Relaxed crystal structures

Sn2As2Te5 (Cm), relaxed in r2SCAN+rVV10:
{"group": "Cm", "cell": {"a": 7.42, "b": 4.234, "c": 16.972, "beta": 90.15}, "sites": [["Te", "2a", 0, 0, 0], ["Sn", "2a", 0.3515, 0, 0.1143], ["Sn", "2a", 0.6887, 0, 0.8844], ["Te", "2a", 0.6708, 0, 0.2253], ["Te", "2a", 0.3439, 0, 0.7745], ["As", "2a", 0.0364, 0, 0.3326], ["As", "2a", 0.0501, 0, 0.6662], ["Te", "2a", 0.3431, 0, 0.4199], ["Te", "2a", 0.6838, 0, 0.5785]]}
